Relaxed structures from a DFT study of the Si adatom on Si/Zr-terminated CrB-type ZrSi(111)

They can include metastable forms and reference structures, such as a clean host or a free molecule. Learned potentials proposed many of the starting structures, and made any amorphous part.

The clean face (8 Si and 8 Zr atoms), relaxed in r2SCAN with the first 6 atoms held:
16
Lattice="5.3175 0 0 1.3357 5.1536 0 0 0 24" pbc="T T F"
Si 2.589 1.374 6.5
Zr 2.632 4.112 6.673
Zr 5.331 2.041 7.212
Si 5.375 4.78 7.385
Si 3.925 3.784 9.071
Zr 2.632 1.369 9.244
Zr 1.363 4.453 9.784
Si 5.382 2.041 9.952
Si 3.918 1.05 11.63
Zr 3.97 3.786 11.838
Zr 1.341 1.715 12.369
Si 1.36 4.442 12.524
Zr 4.007 1.056 14.324
Si 5.286 3.473 14.453
Zr 2.669 4.154 14.821
Si 1.434 1.67 15.175

A slab (32 Si and 32 Zr atoms), relaxed in r2SCAN with the first 24 atoms held:
64
Lattice="10.635 0 0 2.6714 10.3072 0 0 0 24" pbc="T T F"
Si 2.589 1.374 6.5
Si 7.907 1.374 6.5
Si 3.925 6.527 6.5
Si 9.242 6.527 6.5
Zr 2.632 4.112 6.673
Zr 7.95 4.112 6.673
Zr 3.968 9.266 6.673
Zr 9.285 9.266 6.673
Zr 5.331 2.041 7.212
Zr 10.649 2.041 7.212
Zr 6.667 7.195 7.212
Zr 11.985 7.195 7.212
Si 5.375 4.78 7.385
Si 10.692 4.78 7.385
Si 6.71 9.933 7.385
Si 12.028 9.933 7.385
Si 3.925 3.784 9.071
Si 9.242 3.784 9.071
Si 5.261 8.938 9.071
Si 10.578 8.938 9.071
Zr 2.632 1.369 9.244
Zr 7.95 1.369 9.244
Zr 3.968 6.523 9.244
Zr 9.285 6.523 9.244
Zr 1.362 4.451 9.785
Zr 6.68 4.451 9.785
Zr 2.698 9.604 9.785
Zr 8.016 9.604 9.785
Si 5.381 2.039 9.952
Si 10.699 2.039 9.952
Si 6.717 7.192 9.952
Si 12.034 7.192 9.952
Si 3.917 1.048 11.631
Si 9.235 1.048 11.631
Si 5.253 6.201 11.631
Si 10.57 6.201 11.631
Zr 3.971 3.785 11.837
Zr 9.288 3.785 11.837
Zr 5.306 8.939 11.837
Zr 10.624 8.939 11.837
Zr 1.34 1.711 12.369
Zr 6.657 1.711 12.369
Zr 2.676 6.864 12.369
Zr 7.993 6.864 12.369
Si 1.36 4.438 12.523
Si 6.678 4.438 12.523
Si 2.696 9.592 12.523
Si 8.013 9.592 12.523
Zr 4.008 1.051 14.324
Zr 9.326 1.051 14.324
Zr 5.344 6.205 14.324
Zr 10.662 6.205 14.324
Si 5.285 3.469 14.452
Si 10.602 3.469 14.452
Si 6.621 8.622 14.452
Si 11.938 8.622 14.452
Zr 2.668 4.149 14.822
Zr 7.986 4.149 14.822
Zr 4.004 9.303 14.822
Zr 9.321 9.303 14.822
Si 1.436 1.665 15.174
Si 6.753 1.665 15.174
Si 2.771 6.819 15.174
Si 8.089 6.819 15.174

A slab (33 Si and 32 Zr atoms), relaxed in r2SCAN with the first 24 atoms held:
65
Lattice="10.635 0 0 2.6714 10.3072 0 0 0 24" pbc="T T F"
Si 2.589 1.374 6.5
Si 7.907 1.374 6.5
Si 3.925 6.527 6.5
Si 9.242 6.527 6.5
Zr 2.632 4.112 6.673
Zr 7.95 4.112 6.673
Zr 3.968 9.266 6.673
Zr 9.285 9.266 6.673
Zr 5.331 2.041 7.212
Zr 10.649 2.041 7.212
Zr 6.667 7.195 7.212
Zr 11.985 7.195 7.212
Si 5.375 4.78 7.385
Si 10.692 4.78 7.385
Si 6.71 9.933 7.385
Si 12.028 9.933 7.385
Si 3.925 3.784 9.071
Si 9.242 3.784 9.071
Si 5.261 8.938 9.071
Si 10.578 8.938 9.071
Zr 2.632 1.369 9.244
Zr 7.95 1.369 9.244
Zr 3.968 6.523 9.244
Zr 9.285 6.523 9.244
Zr 6.676 4.449 9.771
Zr 1.356 4.453 9.803
Zr 2.697 9.604 9.789
Zr 8.013 9.604 9.791
Si 5.38 2.039 9.954
Si 10.701 2.036 9.951
Si 6.716 7.192 9.956
Si 12.032 7.19 9.959
Si 3.909 1.033 11.633
Si 9.248 1.038 11.635
Si 5.255 6.208 11.64
Si 10.578 6.195 11.643
Zr 3.935 3.791 11.785
Zr 9.316 3.775 11.846
Zr 5.299 8.93 11.845
Zr 10.621 8.936 11.846
Zr 1.334 1.71 12.37
Zr 6.675 1.694 12.352
Zr 2.671 6.864 12.374
Zr 8.007 6.88 12.373
Si 6.745 4.452 12.472
Si 2.692 9.587 12.532
Si 8.012 9.597 12.535
Si 1.374 4.437 12.585
Si 5.276 3.387 14.008
Zr 9.305 1.052 14.337
Zr 10.672 6.211 14.343
Zr 3.989 1.052 14.354
Zr 5.351 6.122 14.381
Si 6.624 8.597 14.436
Si 10.6 3.481 14.489
Si 11.935 8.623 14.459
Zr 4.006 9.287 14.824
Zr 9.312 9.293 14.844
Zr 2.779 4.095 14.912
Zr 7.904 4.139 14.869
Si 1.39 1.651 15.179
Si 6.693 1.682 15.229
Si 2.75 6.812 15.173
Si 8.124 6.815 15.159
Si 5.348 3.711 16.266

A slab (33 Si and 32 Zr atoms), relaxed in r2SCAN with the first 24 atoms held:
65
Lattice="10.635 0 0 2.6714 10.3072 0 0 0 24" pbc="T T F"
Si 2.589 1.374 6.5
Si 7.907 1.374 6.5
Si 3.925 6.527 6.5
Si 9.242 6.527 6.5
Zr 2.632 4.112 6.673
Zr 7.95 4.112 6.673
Zr 3.968 9.266 6.673
Zr 9.285 9.266 6.673
Zr 5.331 2.041 7.212
Zr 10.649 2.041 7.212
Zr 6.667 7.195 7.212
Zr 11.985 7.195 7.212
Si 5.375 4.78 7.385
Si 10.692 4.78 7.385
Si 6.71 9.933 7.385
Si 12.028 9.933 7.385
Si 3.925 3.784 9.071
Si 9.242 3.784 9.071
Si 5.261 8.938 9.071
Si 10.578 8.938 9.071
Zr 2.632 1.369 9.244
Zr 7.95 1.369 9.244
Zr 3.968 6.523 9.244
Zr 9.285 6.523 9.244
Zr 1.362 4.452 9.789
Zr 6.677 4.451 9.782
Zr 2.701 9.605 9.793
Zr 8.012 9.604 9.786
Si 5.374 2.04 9.948
Si 10.702 2.041 9.952
Si 6.714 7.19 9.953
Si 12.036 7.194 9.954
Si 3.917 1.046 11.64
Si 9.243 1.043 11.621
Si 5.247 6.197 11.633
Si 10.572 6.202 11.631
Zr 3.969 3.774 11.838
Zr 9.282 3.783 11.828
Zr 5.3 8.933 11.835
Zr 10.632 8.939 11.837
Zr 1.335 1.715 12.376
Zr 6.673 1.718 12.352
Zr 2.676 6.869 12.379
Zr 7.99 6.865 12.37
Si 1.362 4.444 12.539
Si 6.675 4.438 12.519
Si 2.707 9.595 12.547
Si 8.028 9.595 12.513
Zr 3.988 1.02 14.342
Zr 9.294 1.067 14.306
Zr 5.336 6.2 14.328
Zr 10.649 6.23 14.324
Si 5.296 3.466 14.419
Si 10.553 3.515 14.402
Si 6.629 8.595 14.407
Si 11.944 8.642 14.449
Zr 7.963 4.149 14.829
Zr 9.319 9.304 14.823
Zr 2.636 4.143 14.903
Zr 4.029 9.318 14.881
Si 1.278 1.694 15.184
Si 6.754 1.669 15.155
Si 2.77 6.846 15.183
Si 8.081 6.818 15.178
Si 3.081 2.067 16.611

A slab (33 Si and 32 Zr atoms), relaxed in r2SCAN with the first 24 atoms held:
65
Lattice="10.635 0 0 2.6714 10.3072 0 0 0 24" pbc="T T F"
Si 2.589 1.374 6.5
Si 7.907 1.374 6.5
Si 3.925 6.527 6.5
Si 9.242 6.527 6.5
Zr 2.632 4.112 6.673
Zr 7.95 4.112 6.673
Zr 3.968 9.266 6.673
Zr 9.285 9.266 6.673
Zr 5.331 2.041 7.212
Zr 10.649 2.041 7.212
Zr 6.667 7.195 7.212
Zr 11.985 7.195 7.212
Si 5.375 4.78 7.385
Si 10.692 4.78 7.385
Si 6.71 9.933 7.385
Si 12.028 9.933 7.385
Si 3.925 3.784 9.071
Si 9.242 3.784 9.071
Si 5.261 8.938 9.071
Si 10.578 8.938 9.071
Zr 2.632 1.369 9.244
Zr 7.95 1.369 9.244
Zr 3.968 6.523 9.244
Zr 9.285 6.523 9.244
Zr 6.679 4.449 9.787
Zr 1.361 4.451 9.782
Zr 2.698 9.603 9.787
Zr 8.013 9.604 9.781
Si 10.696 2.038 9.949
Si 12.036 7.19 9.949
Si 5.379 2.036 9.951
Si 6.718 7.191 9.951
Si 9.231 1.046 11.631
Si 3.918 1.051 11.632
Si 5.258 6.2 11.635
Si 10.571 6.199 11.631
Zr 3.969 3.787 11.831
Zr 9.285 3.784 11.836
Zr 5.309 8.935 11.843
Zr 10.633 8.934 11.829
Zr 1.325 1.718 12.359
Zr 6.652 1.709 12.383
Zr 2.685 6.865 12.366
Zr 7.991 6.864 12.365
Si 1.362 4.44 12.518
Si 6.674 4.434 12.53
Si 2.709 9.592 12.528
Si 8.004 9.595 12.527
Zr 9.313 1.047 14.322
Zr 3.929 1.07 14.347
Zr 5.37 6.214 14.333
Zr 10.679 6.197 14.324
Si 5.277 3.469 14.427
Si 10.572 3.477 14.442
Si 12.009 8.602 14.435
Si 6.652 8.637 14.493
Zr 7.964 4.138 14.843
Zr 2.651 4.159 14.826
Zr 9.409 9.247 14.774
Zr 4.026 9.318 14.842
Si 6.727 1.638 15.204
Si 1.359 1.692 15.169
Si 2.806 6.818 15.18
Si 8.097 6.805 15.174
Si 5.126 0.102 16.474

A slab (33 Si and 32 Zr atoms), relaxed in r2SCAN with the first 24 atoms held:
65
Lattice="10.635 0 0 2.6714 10.3072 0 0 0 24" pbc="T T F"
Si 2.589 1.374 6.5
Si 7.907 1.374 6.5
Si 3.925 6.527 6.5
Si 9.242 6.527 6.5
Zr 2.632 4.112 6.673
Zr 7.95 4.112 6.673
Zr 3.968 9.266 6.673
Zr 9.285 9.266 6.673
Zr 5.331 2.041 7.212
Zr 10.649 2.041 7.212
Zr 6.667 7.195 7.212
Zr 11.985 7.195 7.212
Si 5.375 4.78 7.385
Si 10.692 4.78 7.385
Si 6.71 9.933 7.385
Si 12.028 9.933 7.385
Si 3.925 3.784 9.071
Si 9.242 3.784 9.071
Si 5.261 8.938 9.071
Si 10.578 8.938 9.071
Zr 2.632 1.369 9.244
Zr 7.95 1.369 9.244
Zr 3.968 6.523 9.244
Zr 9.285 6.523 9.244
Zr 6.676 4.449 9.771
Zr 1.356 4.453 9.803
Zr 2.697 9.604 9.789
Zr 8.013 9.604 9.791
Si 5.38 2.039 9.954
Si 10.701 2.036 9.951
Si 6.716 7.192 9.956
Si 12.032 7.19 9.959
Si 3.909 1.033 11.633
Si 9.248 1.038 11.635
Si 5.255 6.208 11.64
Si 10.578 6.195 11.643
Zr 3.935 3.791 11.784
Zr 9.316 3.775 11.846
Zr 5.299 8.93 11.845
Zr 10.621 8.936 11.846
Zr 1.334 1.71 12.37
Zr 6.675 1.694 12.352
Zr 2.671 6.864 12.374
Zr 8.007 6.88 12.373
Si 6.746 4.452 12.472
Si 2.692 9.587 12.532
Si 8.012 9.597 12.535
Si 1.374 4.437 12.585
Si 5.276 3.387 14.008
Zr 9.305 1.052 14.337
Zr 10.672 6.211 14.343
Zr 3.989 1.052 14.354
Zr 5.351 6.122 14.381
Si 6.624 8.597 14.436
Si 10.6 3.482 14.489
Si 11.935 8.624 14.458
Zr 4.006 9.287 14.824
Zr 9.312 9.293 14.844
Zr 2.779 4.095 14.912
Zr 7.904 4.139 14.869
Si 1.39 1.651 15.179
Si 6.693 1.682 15.229
Si 2.75 6.812 15.173
Si 8.124 6.815 15.159
Si 5.348 3.712 16.265
